Relaxed point defects in Li2MgSi2Te2Se4 (P1)

Each is one defect in a periodic cell, named by the atoms that it adds and removes. Nearby atoms may have rearranged, and its site needn't be the most stable one. Unless it was free, the lattice is the bulk crystal's, which may come from another functional.

Mg in place of one Se atom (Li10Mg6Se19Si10Te10, charge -2), loosely relaxed in r2SCAN:
55
Lattice="3.6854 -6.1786 6.7322 10.443 6.1583 0.0662 -10.6519 6.2052 6.6621" pbc="T T T"
Mg 1.642 1.898 0.842
Te 1.107 -1.802 2.229
Si -1.303 1.526 2.191
Se 7.519 6.16 2.273
Te 4.705 3.987 2.45
Se 8.252 2.275 2.713
Li 3.087 -0.226 3.21
Si 6.074 1.983 3.223
Li 2.141 4.192 3.31
Li 8.999 4.584 3.494
Li 5.563 6.41 3.63
Mg 0.8 1.469 3.713
Se 2.157 -0.113 5.665
Te -1.302 2.03 5.793
Te 5.741 1.988 5.809
Te 1.912 8.305 5.801
Se 9.378 -0.251 5.871
Se 2.395 4.047 5.897
Se 9.579 3.936 5.952
Se -4.564 4.156 5.993
Se -1.237 6.001 6.068
Se 5.698 6.004 6.061
Te 2.625 -4.24 6.208
Se 6.075 -2.117 6.229
Si 0.835 10.599 6.455
Si 1.275 -2.096 6.567
Si 8.272 -2.048 6.59
Si -2.389 4.128 6.596
Si 4.544 4.15 6.561
Mg -5.843 2.071 6.826
Mg -2.275 8.255 6.789
Mg 8.442 1.879 6.935
Mg 1.229 1.978 6.957
Se -5.323 6.296 9.04
Se 1.245 6.604 9.048
Te 1.435 -2.171 9.112
Se -2.17 0.173 9.144
Te 4.57 4.123 9.141
Se 4.844 0.218 9.171
Te -2.274 4.087 9.196
Se -6.049 2.326 9.329
Se 1.124 2.07 9.49
Se 8.014 2.221 9.457
Si -1.12 1.939 9.907
Li -4.57 0.37 10.022
Si 5.802 2.045 9.962
Li -1.023 6.435 10.023
Li 1.942 4.463 10.101
Si 2.13 8.401 10.12
Li -1.125 -1.846 10.213
Li 2.591 0.074 10.294
Li -4.769 4.197 10.381
Se -4.631 -0.02 12.516
Te -1.296 1.958 12.512
Se 2.359 4.278 12.568

Mg in place of one Se atom (Li10Mg6Se19Si10Te10, charge +3, atomic moments summing to 0.5 μB), loosely relaxed in r2SCAN:
55
Lattice="3.6854 -6.1786 6.7322 10.443 6.1583 0.0662 -10.6519 6.2052 6.6621" pbc="T T T"
Mg 7.535 4.183 0.708
Se 4.958 0.131 2.278
Te 4.528 4.017 2.394
Se 8.025 6.206 2.531
Se 1.005 1.809 2.609
Se 7.968 2.375 2.628
Te 11.538 3.878 2.558
Si -1.191 1.804 3.12
Si 5.816 1.945 3.163
Li 1.91 4.099 3.316
Li 2.648 -0.092 3.381
Li -4.795 3.803 3.563
Li 5.747 6.218 3.578
Li 8.962 4.314 3.905
Te -1.383 1.688 5.696
Te 2.136 -4.415 5.843
Te 5.578 1.757 5.779
Te 2.155 8.21 5.768
Se 2.468 -0.435 5.94
Se 9.361 -0.438 5.89
Se 2.456 3.919 5.916
Se 5.905 -2.123 5.975
Se 5.865 5.77 6.043
Se -4.681 3.916 6.057
Se -8.086 5.859 6.065
Se 9.406 4.111 6.351
Te -1.612 6.002 6.447
Si 8.053 -2.205 6.528
Si 1.183 -2.147 6.595
Si 4.67 3.973 6.605
Mg 1.296 1.698 6.695
Si -2.545 3.731 6.691
Si 0.962 10.338 6.657
Mg 4.904 -4.378 6.753
Mg 8.328 1.799 6.781
Mg 1.085 5.834 6.917
Mg 4.76 7.899 6.933
Se -2.744 2.999 8.917
Te 1.408 -2.182 9.196
Se 4.666 0.089 9.178
Se 0.914 1.763 9.247
Te 4.746 3.983 9.179
Se 8.031 1.899 9.363
Se -6.1 2.001 9.398
Se 1.133 6.093 9.432
Li -1.466 6.319 9.634
Si 5.839 1.789 9.871
Si 2.156 8.029 9.998
Si -0.747 3.022 10.107
Li 2.202 3.831 10.106
Li -4.83 4.244 10.064
Li -4.712 0.115 10.349
Li 2.518 0.14 10.453
Te -1.173 2.03 12.432
Se 2.595 4.237 12.547

Mg in place of one Se atom (Li10Mg6Se19Si10Te10, charge +5, atomic moments summing to 0.6 μB), loosely relaxed in r2SCAN:
55
Lattice="3.6854 -6.1786 6.7322 10.443 6.1583 0.0662 -10.6519 6.2052 6.6621" pbc="T T T"
Mg 7.605 4.543 0.722
Te 4.433 4.049 2.312
Se 7.923 2.464 2.374
Te 1.115 -2.077 2.5
Se 1.006 1.928 2.492
Se 7.96 6.345 2.53
Si -1.179 1.917 3.031
Si 5.803 2.034 3.044
Li 1.862 4.165 3.312
Li 2.67 0.07 3.409
Li 5.648 6.267 3.52
Li 8.926 4.371 3.802
Te -1.094 1.561 5.551
Se 6.042 -2.176 5.686
Te 5.588 1.814 5.667
Te 1.777 8.064 5.765
Te 2.28 -4.335 5.857
Se 2.553 -0.493 5.938
Se 2.411 3.955 5.868
Se -8.003 5.825 5.933
Se 9.395 -0.317 6.007
Se 5.789 5.836 5.983
Se -4.55 3.722 6.201
Se 9.43 4.006 6.212
Si 8.115 -2.155 6.457
Si 4.645 4.019 6.547
Si 1.178 -2.135 6.611
Mg 5.06 -4.356 6.672
Mg 1.488 1.671 6.724
Si 1.008 10.386 6.661
Mg 4.444 7.854 6.8
Mg 8.251 1.852 6.969
Si -2.702 2.817 7.008
Mg 0.921 5.642 7.139
Te -1.646 4.67 8.409
Se -2.603 1.221 8.752
Se -5.743 6.439 8.806
Se 4.748 0.128 8.977
Te 4.725 4.064 9.111
Te 1.254 -2.146 9.205
Se 1.137 2.041 9.256
Se -6.09 2.134 9.284
Se 7.976 2.048 9.522
Se 1.096 6.36 9.53
Si 5.759 1.861 9.842
Si -0.997 2.565 9.75
Li -4.796 4.347 9.794
Li 2.546 0.142 10.048
Si 2.225 8.259 10.027
Li 2.217 4.147 10.127
Li -4.697 0.245 10.204
Li -1.251 7.027 10.311
Li -1.334 -2.028 10.374
Te -1.016 2.158 12.286
Se 2.638 4.508 12.542

Mg in place of one Se atom (Li10Mg6Se19Si10Te10, charge -1, atomic moments summing to 0.3 μB), loosely relaxed in r2SCAN:
55
Lattice="3.6854 -6.1786 6.7322 10.443 6.1583 0.0662 -10.6519 6.2052 6.6621" pbc="T T T"
Mg 1.339 1.898 0.708
Si -1.114 1.609 1.918
Te 1.189 -1.902 2.278
Se 7.86 6.154 2.398
Te 4.755 4.007 2.501
Se 8.241 2.161 2.735
Li 2.993 -0.069 3.239
Si 6.052 1.943 3.247
Li 2.223 4.375 3.42
Li 9.109 4.379 3.536
Li 5.752 6.441 3.563
Mg 0.647 1.637 3.902
Se 2.087 -0.023 5.642
Te 2.469 -4.165 5.785
Te 5.673 1.937 5.824
Te 1.958 8.289 5.758
Te -1.341 1.981 5.939
Se 9.366 -0.261 5.975
Se 2.373 4.087 5.955
Se 9.436 4.078 6.023
Se -4.554 4.181 5.959
Se -1.219 5.97 6.046
Se 5.738 5.965 6.011
Se 6.02 -2.124 6.292
Si 1.18 -2.029 6.447
Si 0.839 10.519 6.474
Si -2.399 4.133 6.611
Si 4.549 4.148 6.561
Si 8.23 -2.066 6.659
Mg -5.772 2.052 6.726
Mg -2.303 8.191 6.803
Mg 8.365 1.917 6.884
Mg 1.215 2.032 7.053
Te 1.555 -2.206 8.976
Se -5.412 6.292 9.05
Se 1.218 6.541 8.988
Se 4.855 0.248 9.142
Te 4.61 4.14 9.147
Se -2.161 0.155 9.215
Se -6.016 2.284 9.246
Te -2.316 4.083 9.225
Se 8.071 2.203 9.432
Se 1.113 2.086 9.572
Si 5.853 2.055 9.927
Si 2.185 8.338 9.886
Si -1.142 1.949 9.958
Li -4.544 0.35 10.08
Li -1.009 6.367 10.127
Li -1.033 -1.877 10.163
Li 1.998 4.452 10.165
Li 2.595 0.086 10.27
Li -4.838 4.206 10.415
Se -4.711 -0.021 12.587
Te -1.346 1.949 12.559
Se 2.359 4.237 12.645

Mg in place of one Te atom (Li10Mg6Se20Si10Te9, charge +2), loosely relaxed in r2SCAN:
55
Lattice="3.6854 -6.1786 6.7322 10.443 6.1583 0.0662 -10.6519 6.2052 6.6621" pbc="T T T"
Se 4.731 0.288 2.294
Te 4.691 4.156 2.299
Te 1.325 -2.013 2.415
Se 8.038 2.093 2.544
Se 0.848 2.502 2.909
Si 5.832 2.02 3.055
Li 9.169 4.246 3.346
Li 2.412 0.446 3.386
Li 5.883 6.445 3.432
Li 2.075 4.577 3.578
Si -1.23 2.647 3.863
Se -2.075 0.578 3.957
Se 9.471 -0.385 5.749
Te 5.663 2.025 5.693
Se -4.345 4.122 5.673
Te 2.054 8.237 5.716
Te 2.253 -4.335 5.771
Se 2.37 -0.39 5.784
Se -0.974 5.99 5.835
Se 9.494 3.815 5.925
Si -2.079 4.036 5.878
Se 5.561 6.053 5.938
Se 6.02 -1.992 5.987
Se -8.4 6.092 5.985
Se 2.391 3.919 6.141
Se -1.305 10.391 6.085
Si 8.208 -2.111 6.429
Mg -2.318 -0.209 6.418
Si 1.25 -2.153 6.532
Si 4.534 4.153 6.623
Mg -2.366 8.067 6.603
Si 0.883 10.39 6.559
Mg 8.28 1.653 6.716
Mg -5.732 2.238 6.757
Mg 4.849 -4.079 6.985
Mg 2.601 1.59 7.355
Te -2.218 3.935 8.589
Se 4.655 0.426 8.922
Se -2.171 0.183 8.956
Se 1.297 6.446 8.968
Te 1.058 -2.011 9.079
Te 4.744 4.292 9.186
Se 7.996 2.046 9.261
Se -5.948 2.286 9.315
Se 1.181 2.125 9.471
Si -1.054 2.026 9.698
Li -1.105 6.27 9.842
Si 5.801 2.109 9.851
Si 2.28 8.187 9.866
Li -1.472 -1.975 10.048
Li -4.884 4.479 10.091
Li 2.482 0.131 10.177
Li -4.44 0.431 10.218
Li 2.071 4.422 10.272
Te -1.417 1.841 12.291

Mg in place of one Te atom (Li10Mg6Se20Si10Te9, charge +4), relaxed in r2SCAN:
55
Lattice="3.6854 -6.1786 6.7322 10.443 6.1583 0.0662 -10.6519 6.2052 6.6621" pbc="T T T"
Se 4.87 0.183 2.376
Se 8.046 6.665 2.368
Te 4.686 4.069 2.482
Te 1.548 -2.045 2.617
Se 0.871 2.315 2.649
Se 8.132 2.135 2.708
Si 5.928 1.932 3.133
Li 2.673 0.541 3.443
Si -1.055 1.662 3.519
Li 8.657 4.437 3.627
Li 5.781 6.403 3.607
Li 2.172 4.285 3.657
Si 1.088 -2.058 5.295
Te 2.168 -4.306 5.736
Te 5.845 2.106 5.775
Te 1.893 8.024 5.835
Se 2.291 -0.187 5.893
Se 6.076 -2.241 5.98
Se 9.484 -0.332 5.982
Te -1.475 1.771 5.992
Se -4.689 4.103 6.017
Se -8.285 5.84 6.049
Se -1.229 5.805 5.993
Se 2.36 4.101 6.101
Se 9.448 4.244 6.079
Se 5.789 5.881 6.062
Se -1.377 10.368 6.191
Si 0.802 10.275 6.502
Si 8.305 -2.114 6.643
Si -2.54 4.099 6.606
Si 4.51 4.156 6.671
Mg 4.829 -4.399 6.812
Mg 4.708 -0.268 6.828
Mg 8.523 1.911 6.817
Mg -2.377 8.007 6.783
Mg 4.653 8.057 6.875
Mg 1.196 1.998 6.987
Se 1.215 6.402 8.957
Se -2.134 0.164 9.054
Te -2.358 4.062 9.177
Te 4.577 4.06 9.239
Se 4.761 0.116 9.337
Se -5.883 1.98 9.39
Se 8.035 2.086 9.379
Se 1.05 2.128 9.532
Si -1.181 1.937 9.948
Si 2.362 7.999 9.906
Si 5.847 2.021 9.967
Li -4.964 4.24 10.062
Li -1.05 6.344 10.103
Li -4.396 0.068 10.184
Li -1.414 -1.882 10.269
Li 2.381 0.159 10.301
Li 1.954 4.38 10.331
Te -1.441 1.836 12.534

Mg in place of one Te atom (Li10Mg6Se20Si10Te9, charge -2), loosely relaxed in r2SCAN:
55
Lattice="3.6854 -6.1786 6.7322 10.443 6.1583 0.0662 -10.6519 6.2052 6.6621" pbc="T T T"
Se 8.207 6.26 2.228
Te 1.252 -2.049 2.345
Se 4.776 0.206 2.334
Te 4.611 4.11 2.512
Se 0.954 1.988 2.559
Se 8.022 2.084 2.643
Si 5.816 1.935 3.217
Si -1.207 1.664 3.42
Li 9.054 4.268 3.449
Li 2.506 0.251 3.456
Li 1.841 4.138 3.504
Li 6.025 6.477 3.46
Te 2.201 -4.35 5.718
Te 2.103 8.141 5.727
Te 5.647 1.897 5.758
Se 2.468 -0.453 5.905
Se 6.244 6.589 5.918
Mg -1.991 1.467 6.05
Se 1.982 3.47 6.004
Se 9.49 4.16 6.018
Se -4.559 4.588 5.955
Se -1.248 10.287 5.959
Se 5.994 -2.047 6.134
Se 9.401 -0.228 6.062
Si 4.178 4.193 6.126
Se -1.097 5.909 6.098
Si 0.924 10.305 6.464
Si 1.211 -2.149 6.628
Si 8.183 -2.036 6.632
Mg -5.579 2.354 6.597
Si -2.376 4.047 6.559
Mg -2.336 8.045 6.72
Mg 4.899 -4.318 6.774
Mg 8.275 1.998 6.789
Mg 2.68 1.538 7.506
Se -2.011 0.415 8.835
Te 4.682 4.187 8.863
Se 1.257 6.438 9.024
Se 4.622 0.357 9.1
Te 1.309 -2.274 9.185
Se -5.971 2.287 9.239
Te -2.365 4.239 9.233
Se 7.998 2.144 9.354
Se 1.165 2.159 9.606
Li -4.447 0.28 9.79
Si 2.276 8.212 9.846
Si -1.092 2.161 9.885
Si 5.773 2.152 9.851
Li -1.266 -1.782 10.128
Li 2.237 4.403 10.165
Li -1.025 6.425 10.189
Li -4.971 4.418 10.283
Li 2.384 0.047 10.405
Se -4.671 -0.24 12.423
Te -1.389 1.959 12.484

Mg in place of one Te atom (Li10Mg6Se20Si10Te9, charge -4), loosely relaxed in r2SCAN:
55
Lattice="3.6854 -6.1786 6.7322 10.443 6.1583 0.0662 -10.6519 6.2052 6.6621" pbc="T T T"
Se 4.929 0.251 2.281
Te 1.279 -2.028 2.395
Se 8.137 2.096 2.59
Se 1.116 2.162 2.709
Te 4.822 4.283 2.744
Si 5.942 1.973 3.229
Li 2.618 0.301 3.297
Li 2.036 4.326 3.447
Li 9.127 4.317 3.463
Se -2.06 0.561 3.584
Li 5.948 6.826 3.825
Si -0.765 2.316 4.465
Si 4.576 4.297 5.392
Se -4.588 4.139 5.695
Te 2.249 -4.071 5.787
Se 2.422 -0.179 5.783
Te 5.69 1.964 5.797
Se -1.213 5.653 5.757
Si -2.315 3.554 5.901
Se -8.471 6.013 5.878
Te 1.972 8.093 5.855
Se 6.191 -2.083 6.036
Se 9.47 -0.247 6.024
Se 9.402 4.067 5.968
Se 2.402 4.332 5.975
Se -1.331 10.171 6.044
Mg -2.113 0.443 6.22
Se 5.671 6.165 6.255
Mg 1.13 2.022 6.363
Si 0.864 10.296 6.519
Si 1.162 -1.858 6.588
Si 8.391 -2.185 6.679
Mg -2.299 7.778 6.678
Mg -5.845 2.259 6.78
Mg 4.928 -4.118 6.948
Mg 8.327 1.864 6.893
Se -2.219 0.257 8.881
Te 1.35 -2.157 8.99
Se 1.064 2.138 9.036
Te -2.365 4.09 8.968
Se 4.862 0.24 9.136
Te 4.655 4.081 9.143
Se 1.198 6.395 9.172
Se -6.008 2.245 9.364
Se 8.021 2.181 9.421
Si -1.116 2.08 9.679
Li -1.176 -1.818 9.939
Si 5.775 2.077 9.946
Si 2.223 8.18 9.948
Li 2.466 0.126 9.991
Li -4.573 0.138 10.05
Li 2.156 4.215 10.191
Li -4.804 4.4 10.21
Li -1.159 6.265 10.178
Te -1.229 1.861 12.228

Mg in place of one Te atom (Li10Mg6Se20Si10Te9, charge +3, atomic moments summing to 0.5 μB), relaxed in r2SCAN:
55
Lattice="3.6854 -6.1786 6.7322 10.443 6.1583 0.0662 -10.6519 6.2052 6.6621" pbc="T T T"
Se 4.798 0.169 2.408
Se 8.068 6.61 2.404
Te 4.681 4.073 2.481
Te 1.238 -2.07 2.614
Se 0.9 2.247 2.647
Se 8.085 2.105 2.693
Si 5.885 1.915 3.134
Li 2.566 0.332 3.475
Si -1.037 1.64 3.52
Li 2.171 4.231 3.638
Li 8.892 4.346 3.607
Li 5.818 6.371 3.633
Si 1.124 -2.005 5.391
Te 2.164 -4.306 5.764
Te 5.881 2.13 5.765
Te 1.942 8.002 5.77
Se 6.071 -2.269 5.978
Se 9.469 -0.327 5.975
Se 2.318 -0.114 6.016
Te -1.442 1.798 5.998
Se -4.682 4.111 5.998
Se -8.252 5.838 5.965
Se -1.235 5.827 5.971
Se -0.986 -1.868 6.106
Se 2.388 4.156 6.086
Se 5.818 5.905 6.095
Se -1.293 10.351 6.121
Si 8.296 -2.109 6.641
Si -2.535 4.114 6.583
Si 0.897 10.236 6.574
Si 4.536 4.17 6.67
Mg 4.828 -4.473 6.787
Mg 4.741 -0.253 6.801
Mg 8.574 1.948 6.801
Mg -2.333 8.068 6.766
Mg 4.625 8.074 6.863
Mg 1.231 2.066 7.002
Se 1.187 6.377 8.974
Se -2.183 0.204 9.076
Te 4.599 4.013 9.227
Te -2.384 4.08 9.162
Se 4.802 0.077 9.308
Se -6.009 2.062 9.358
Se 8.085 2.052 9.358
Se 1.03 2.155 9.542
Si 5.897 1.974 9.945
Si 2.228 8.061 9.913
Si -1.202 1.963 9.959
Li -4.984 4.241 10.063
Li -1.064 6.343 10.093
Li -4.498 0.14 10.155
Li -1.471 -1.872 10.256
Li 2.419 0.2 10.274
Li 1.976 4.403 10.34
Te -1.419 1.854 12.549

Mg in place of one Te atom (Li10Mg6Se20Si10Te9, charge +1, atomic moments summing to 0.5 μB), loosely relaxed in r2SCAN:
55
Lattice="3.6854 -6.1786 6.7322 10.443 6.1583 0.0662 -10.6519 6.2052 6.6621" pbc="T T T"
Se 4.767 0.257 2.328
Te 1.318 -2.005 2.386
Te 4.688 4.141 2.351
Se 8.055 2.083 2.564
Se 0.891 2.453 2.77
Si 5.851 2.003 3.079
Li 2.422 0.454 3.31
Li 9.137 4.284 3.282
Li 5.876 6.47 3.421
Li 2.037 4.526 3.549
Se -2.079 0.559 3.786
Si -1.189 2.635 3.763
Te 2.231 -4.253 5.736
Se 2.261 -0.273 5.722
Te 5.683 2.001 5.711
Se -4.266 3.992 5.66
Te 2.036 8.208 5.713
Se 9.526 -0.354 5.893
Se 9.432 3.899 5.876
Se -0.978 5.823 5.874
Se -8.428 6.066 5.919
Se 5.586 6.051 5.936
Se 6.062 -1.986 5.998
Si -1.977 3.761 5.971
Se 2.418 3.921 6.128
Se -1.322 10.31 6.085
Mg -2.254 0.003 6.327
Si 1.185 -2.068 6.474
Si 8.244 -2.112 6.482
Si 0.866 10.367 6.535
Si 4.565 4.143 6.609
Mg -2.311 7.92 6.627
Mg 8.305 1.725 6.736
Mg -5.733 2.227 6.736
Mg 4.857 -4.088 6.916
Mg 2.526 1.612 7.398
Se -2.166 0.254 8.921
Se 4.616 0.436 8.937
Te -2.281 4.062 8.86
Te 1.088 -2.012 8.992
Se 1.255 6.453 8.98
Te 4.722 4.293 9.178
Se 7.984 2.09 9.277
Se -5.965 2.284 9.298
Se 1.133 2.133 9.518
Si -1.119 2.099 9.785
Si 5.784 2.114 9.852
Si 2.266 8.192 9.851
Li -1.093 6.296 10.002
Li -1.414 -1.911 10.053
Li -4.817 4.439 10.112
Li 2.431 0.104 10.241
Li -4.438 0.424 10.156
Li 2.042 4.416 10.276
Te -1.396 1.822 12.372

Mg in place of one Te atom (Li10Mg6Se20Si10Te9, charge -3, atomic moments summing to 0.4 μB), loosely relaxed in r2SCAN:
55
Lattice="3.6854 -6.1786 6.7322 10.443 6.1583 0.0662 -10.6519 6.2052 6.6621" pbc="T T T"
Se 4.919 0.271 2.247
Te 1.297 -2.029 2.415
Se 8.119 2.122 2.562
Te 4.807 4.29 2.707
Se 1.106 2.144 2.77
Si 5.927 1.989 3.204
Li 2.638 0.274 3.33
Li 2.034 4.34 3.431
Li 9.174 4.269 3.487
Se -2.02 0.54 3.693
Li 5.953 6.786 3.804
Si -0.684 2.253 4.553
Si 4.553 4.313 5.358
Se -1.257 5.821 5.721
Te 2.272 -4.14 5.819
Se 2.419 -0.25 5.827
Te 5.655 1.983 5.772
Se -4.649 4.222 5.765
Se 9.419 -0.267 5.947
Se -8.414 6.016 5.91
Te 1.949 8.096 5.858
Se 6.146 -2.083 6.017
Si -2.371 3.789 6.023
Se 9.455 3.909 5.995
Se 2.389 4.367 5.962
Se -1.318 10.293 6.055
Mg -2.195 0.074 6.226
Se 5.635 6.175 6.247
Mg 1.273 2.026 6.378
Si 0.881 10.318 6.531
Si 8.35 -2.189 6.634
Mg -2.348 7.942 6.633
Si 1.205 -1.952 6.651
Mg -5.879 2.277 6.792
Mg 8.261 1.771 6.925
Mg 4.947 -4.138 6.978
Se -2.195 0.241 8.826
Te -2.365 4.072 8.825
Se 1.104 2.173 9.011
Te 1.34 -2.162 9.076
Se 4.877 0.25 9.114
Te 4.687 4.089 9.126
Se 1.213 6.397 9.168
Se -5.998 2.232 9.374
Se 8.032 2.174 9.445
Si -1.078 2.067 9.593
Li 2.484 0.165 9.943
Li -1.203 -1.825 9.986
Si 5.778 2.08 9.955
Si 2.233 8.175 9.96
Li -4.566 0.137 10.075
Li -1.163 6.298 10.095
Li 2.203 4.257 10.2
Li -4.842 4.413 10.176
Te -1.268 1.895 12.14

Mg in place of one Li atom (Li9Mg6Se20Si10Te10, charge +1), relaxed in r2SCAN:
55
Lattice="3.6854 -6.1786 6.7322 10.443 6.1583 0.0662 -10.6519 6.2052 6.6621" pbc="T T T"
Te 1.269 -2.089 2.416
Se 4.823 0.224 2.354
Te 4.782 4.132 2.425
Se 8.282 6.397 2.378
Se 1.055 2.121 2.629
Se 8.091 2.124 2.696
Si 5.889 1.941 3.197
Si -1.19 2.01 3.168
Li 2.556 0.155 3.456
Mg 2.158 4.307 3.458
Li 9.123 4.316 3.547
Li 6.008 6.432 3.481
Te 2.244 -4.242 5.761
Te -1.412 1.942 5.751
Te 5.655 1.928 5.791
Te 2.013 8.117 5.787
Se -8.262 5.934 5.889
Se 2.435 -0.251 5.967
Se 9.475 -0.255 5.977
Se 2.397 4.138 6.023
Se -4.642 4.184 5.983
Se -1.221 5.929 5.955
Se 5.799 5.93 5.981
Se -1.244 10.341 6.016
Se 6.048 -2.001 6.079
Se 9.458 4.159 6.069
Si 1.191 -2.037 6.536
Si 8.238 -2.037 6.54
Si -2.473 4.156 6.539
Si 4.614 4.127 6.564
Si 0.93 10.325 6.556
Mg 4.959 -4.257 6.736
Mg 1.269 1.89 6.807
Mg 8.372 1.938 6.809
Mg -5.727 1.979 6.778
Mg -2.336 8.121 6.775
Se -2.165 0.229 9.025
Se 1.253 6.407 9.041
Te 1.309 -2.065 9.135
Se 4.84 0.21 9.123
Te -2.351 4.118 9.127
Te 4.666 4.058 9.154
Se 8.117 2.123 9.394
Se -5.957 2.166 9.351
Se 1.062 2.17 9.368
Si -1.154 1.993 9.86
Si 5.925 1.988 9.941
Si 2.269 8.162 9.892
Li -4.463 0.196 10.097
Li -1.038 6.386 10.116
Li -1.297 -1.834 10.193
Li 2.511 0.226 10.194
Li -4.945 4.361 10.192
Li 2.071 4.354 10.242
Te -1.365 1.954 12.46

Si in place of one Se atom (Li10Mg5Se19Si11Te10, charge -2), loosely relaxed in r2SCAN:
55
Lattice="3.6854 -6.1786 6.7322 10.443 6.1583 0.0662 -10.6519 6.2052 6.6621" pbc="T T T"
Se 8.166 6.729 2.333
Te 1.297 -2.075 2.387
Se 4.782 0.168 2.403
Te 4.581 4.047 2.445
Se 8.06 2.105 2.481
Se 1.019 2.169 2.746
Si 5.879 1.944 3.104
Te -2.075 4.567 3.185
Li 9.029 4.421 3.293
Si -1.185 2.142 3.404
Li 5.906 6.364 3.39
Li 2.522 0.219 3.595
Li 1.742 4.425 3.695
Si -0.958 5.487 5.557
Te 2.219 -4.232 5.673
Te 5.67 1.88 5.713
Te 2.057 8.14 5.71
Se 9.381 4.064 5.793
Te -1.478 1.623 5.915
Se 5.793 5.867 5.907
Se -8.351 5.992 5.907
Se 6.031 -2.128 5.994
Se 9.398 -0.28 6.003
Se -1.235 10.199 5.994
Se 2.303 -0.258 6.06
Se -4.673 4.064 6.089
Se 2.384 4.164 6.11
Si -2.415 3.996 6.462
Si 4.59 4.071 6.527
Mg -2.155 7.771 6.502
Si 0.937 10.315 6.548
Si 8.197 -2.091 6.59
Si 1.018 -2.085 6.794
Mg 1.224 1.914 6.786
Mg 8.363 1.987 6.768
Mg 4.708 8.025 6.791
Mg 4.794 -4.248 6.867
Se 5.151 0.285 8.97
Se 1.109 6.423 8.958
Se -2.126 0.204 9.136
Te -2.356 4.098 9.105
Te 4.739 4.1 9.133
Se -6.005 2.059 9.267
Se 1.044 2.286 9.358
Se 8.282 2.274 9.369
Si -1.153 2.028 9.916
Si 6.084 2.067 9.867
Si 2.219 8.109 9.88
Li -4.453 0.224 10.138
Li 2.953 0.76 10.056
Li -4.952 4.251 10.116
Li -1.139 6.418 10.148
Li 2.07 4.461 10.226
Li -1.11 -1.768 10.346
Te -1.307 1.94 12.489

Si in place of one Se atom (Li10Mg5Se19Si11Te10, charge -1, atomic moments summing to 0.3 μB), loosely relaxed in r2SCAN:
55
Lattice="3.6854 -6.1786 6.7322 10.443 6.1583 0.0662 -10.6519 6.2052 6.6621" pbc="T T T"
Te 1.286 -2.062 2.423
Se 4.847 0.209 2.395
Te 4.631 4.083 2.424
Se 8.193 6.462 2.351
Se 1.018 2.136 2.678
Se 8.069 2.178 2.704
Si -1.203 2.017 3.216
Si 5.868 1.989 3.185
Li 2.559 0.211 3.485
Li 2.018 4.326 3.538
Li 9.096 4.387 3.521
Li 5.916 6.378 3.45
Si -1.272 5.915 5.66
Te 2.256 -4.248 5.774
Te -1.46 1.826 5.774
Te 5.637 1.894 5.793
Te 1.976 8.092 5.774
Se -8.263 5.951 5.915
Se 6.037 -2.089 5.999
Se 2.382 -0.262 5.983
Se 9.405 -0.26 5.998
Se -4.689 4.063 6.033
Se 2.372 4.127 6.048
Se 5.775 5.876 5.975
Se 9.448 4.095 6.053
Se -1.239 10.379 6.055
Si -2.453 4.173 6.445
Si 1.166 -2.069 6.578
Si 8.21 -2.081 6.56
Si 4.554 4.088 6.566
Si 0.938 10.328 6.551
Mg 4.939 -4.266 6.835
Mg 1.214 1.916 6.782
Mg -2.216 8.046 6.773
Mg 4.667 8.047 6.83
Mg 8.334 1.925 6.856
Se 5.094 0.241 8.982
Se -2.147 0.251 9.086
Te -2.301 4.122 9.089
Se 1.191 6.423 9.085
Te 1.386 -1.977 9.172
Te 4.698 4.085 9.159
Se -5.985 2.122 9.338
Se 1.071 2.197 9.352
Se 8.2 2.244 9.436
Li 2.771 0.299 9.888
Si -1.139 2.036 9.903
Si 5.995 2.02 9.913
Si 2.248 8.166 9.912
Li -4.451 0.207 10.128
Li -4.874 4.311 10.118
Li -1.12 6.408 10.142
Li -1.192 -1.751 10.288
Li 2.082 4.358 10.259
Te -1.28 1.962 12.501

Si in place of one Te atom (Li10Mg5Se20Si11Te9, charge -2), loosely relaxed in r2SCAN:
55
Lattice="3.6854 -6.1786 6.7322 10.443 6.1583 0.0662 -10.6519 6.2052 6.6621" pbc="T T T"
Se 8.277 6.411 2.337
Te 1.273 -2.076 2.416
Se 4.831 0.208 2.427
Te 4.682 4.116 2.45
Se 0.991 2.136 2.712
Se 8.086 2.133 2.669
Si 5.876 1.981 3.197
Si -1.256 1.964 3.422
Li 2.507 0.246 3.475
Li 2.049 4.283 3.526
Li 9.08 4.368 3.515
Li 6.071 6.394 3.507
Si -1.551 1.905 5.735
Te 2.274 -4.197 5.763
Te 5.678 1.953 5.791
Te 2.098 8.142 5.788
Se -1.235 5.942 5.891
Se -8.319 5.984 5.904
Se 6.052 -2.062 6.046
Se 9.423 -0.253 5.969
Se 2.368 -0.199 5.976
Se 2.395 4.131 6.035
Se 9.449 4.118 6.028
Se -4.63 4.312 5.988
Se 5.924 5.933 6.02
Se -1.207 10.286 5.969
Si -2.376 3.973 6.314
Si 4.573 4.165 6.549
Si 8.233 -2.059 6.581
Si 1.173 -1.999 6.571
Mg 0.932 1.937 6.634
Si 0.957 10.313 6.551
Mg -5.557 2.044 6.676
Mg -2.322 8.068 6.746
Mg 8.372 1.942 6.844
Mg 4.92 -4.239 6.915
Te -2.331 4.076 9.01
Te 1.318 -2.087 9.126
Se -2.173 0.205 9.106
Se 4.9 0.213 9.114
Se 1.232 6.401 9.104
Te 4.743 4.099 9.162
Se 1.062 2.141 9.292
Se -5.962 2.168 9.284
Se 8.153 2.117 9.421
Si -1.139 2.007 9.827
Si 5.934 1.974 9.919
Si 2.276 8.17 9.898
Li -4.464 0.235 10.119
Li 2.547 0.204 10.13
Li -1.112 6.33 10.093
Li -1.23 -1.841 10.216
Li -4.856 4.321 10.161
Li 2.13 4.285 10.169
Te -1.33 1.973 12.452
